Relaxed surfaces of CuInW2O8 (C2/c)

Miller indices refer to the conventional cell with roughly a = 9.7 Å, b = 11.7 Å, c = 5.0 Å, beta = 91.2°. A slab's termination, or an adsorbate's site, needn't be the most stable one. Unless it was free, the lattice is the bulk crystal's, which may come from another functional.

A (001) slab with H added as an adsorbate (4 Cu, 1 H, 4 In, 32 O and 8 W atoms, net moment 1 μB), relaxed in r2SCAN with the first 32 atoms held:
49
Lattice="7.549 0 0 -1.4667 7.4051 0 0 0 24.1177" pbc="T T F"
O 1.779 1.975 5.607
Cu 2.805 0.502 5.828
O 6.69 2.569 6.235
O 2.372 6.467 6.161
O 4.424 4.65 6.293
W 0.758 2.537 6.995
In 4.761 2.614 7.088
W 3.781 6.093 7.187
O 5.442 0.545 7.569
O 0.934 4.209 7.588
O 2.849 2.294 7.971
O 5.62 6.076 8.187
O 0.523 1.47 8.455
O 3.307 5.263 8.735
O 1.1 6.989 8.828
O 5.504 3.447 8.884
Cu 6.186 1.028 9.416
W 2.431 1.214 9.496
In 1.396 4.951 9.545
W 5.434 5.066 9.685
O 4.02 1.429 10.279
O 1.689 3.03 10.408
O -0.506 5.204 10.46
O 4.694 6.712 10.604
O 1.388 0.693 11.014
O 6.588 2.201 11.157
O 4.393 4.375 11.21
O 2.063 5.976 11.339
W 0.648 2.339 11.933
In 4.686 2.455 12.073
W 3.652 6.191 12.122
Cu -0.104 6.377 12.202
O 4.947 0.41 12.821
O 0.638 3.912 12.807
O 2.791 2.133 12.958
O 5.592 5.962 13.144
O 0.454 1.323 13.461
O 3.307 5.063 13.572
O 0.659 6.798 13.904
O 5.192 3.16 14.015
W 2.26 1.123 14.365
W 5.311 4.855 14.58
In 1.397 4.789 14.717
O -0.655 4.853 15.381
O 3.51 0.803 15.612
O 1.45 2.494 15.553
Cu 3.031 6.683 15.884
O 4.291 5.367 15.988
H 1.895 2.548 16.409

A (001) slab with H added as an adsorbate (4 Cu, 1 H, 4 In, 32 O and 8 W atoms, net moment 1 μB), relaxed in r2SCAN with the first 32 atoms held:
49
Lattice="7.549 0 0 -1.4667 7.4051 0 0 0 24.1177" pbc="T T F"
O 1.779 1.975 5.607
Cu 2.805 0.502 5.828
O 6.69 2.569 6.235
O 2.372 6.467 6.161
O 4.424 4.65 6.293
W 0.758 2.537 6.995
In 4.761 2.614 7.088
W 3.781 6.093 7.187
O 5.442 0.545 7.569
O 0.934 4.209 7.588
O 2.849 2.294 7.971
O 5.62 6.076 8.187
O 0.523 1.47 8.455
O 3.307 5.263 8.735
O 1.1 6.989 8.828
O 5.504 3.447 8.884
Cu 6.186 1.028 9.416
W 2.431 1.214 9.496
In 1.396 4.951 9.545
W 5.434 5.066 9.685
O 4.02 1.429 10.279
O 1.689 3.03 10.408
O -0.506 5.204 10.46
O 4.694 6.712 10.604
O 1.388 0.693 11.014
O 6.588 2.201 11.157
O 4.393 4.375 11.21
O 2.063 5.976 11.339
W 0.648 2.339 11.933
In 4.686 2.455 12.073
W 3.652 6.191 12.122
Cu -0.104 6.377 12.202
O 4.975 0.414 12.784
O 0.647 3.935 12.788
O 2.768 2.135 12.871
O 5.62 5.927 13.083
O 0.432 1.296 13.364
O 3.293 5.123 13.61
O 5.122 3.156 14.015
O 0.614 6.831 13.97
W 2.344 1.216 14.4
W 5.382 4.843 14.562
In 1.411 4.628 14.702
O -0.59 4.712 15.325
O 3.741 0.878 15.442
O 1.557 2.501 15.373
Cu 3.098 6.697 15.854
O 4.48 5.462 15.971
H 1.967 5.529 16.179

A (001) slab (4 Cu, 4 In, 32 O and 8 W atoms), relaxed in r2SCAN with the first 32 atoms held:
48
Lattice="7.549 0 0 -1.4667 7.4051 0 0 0 24.1177" pbc="T T F"
O 1.779 1.975 5.607
Cu 2.805 0.502 5.828
O 6.69 2.569 6.235
O 2.372 6.467 6.161
O 4.424 4.65 6.293
W 0.758 2.537 6.995
In 4.761 2.614 7.088
W 3.781 6.093 7.187
O 5.442 0.545 7.569
O 0.934 4.209 7.588
O 2.849 2.294 7.971
O 5.62 6.076 8.187
O 0.523 1.47 8.455
O 3.307 5.263 8.735
O 1.1 6.989 8.828
O 5.504 3.447 8.884
Cu 6.186 1.028 9.416
W 2.431 1.214 9.496
In 1.396 4.951 9.545
W 5.434 5.066 9.685
O 4.02 1.429 10.279
O 1.689 3.03 10.408
O -0.506 5.204 10.46
O 4.694 6.712 10.604
O 1.388 0.693 11.014
O 6.588 2.201 11.157
O 4.393 4.375 11.21
O 2.063 5.976 11.339
W 0.648 2.339 11.933
In 4.686 2.455 12.073
W 3.652 6.191 12.122
Cu -0.104 6.377 12.202
O 0.575 3.957 12.737
O 4.984 0.417 12.79
O 2.774 2.142 12.883
O 5.561 5.933 13.161
O 0.465 1.326 13.431
O 3.234 5.11 13.644
O 5.148 3.196 14.03
O 0.646 6.86 14.06
W 2.303 1.314 14.434
In 1.322 4.79 14.528
W 5.321 4.869 14.622
O 1.657 2.758 15.328
O -0.611 4.841 15.38
O 3.715 0.949 15.459
Cu 3.274 6.91 15.796
O 4.298 5.435 16.007
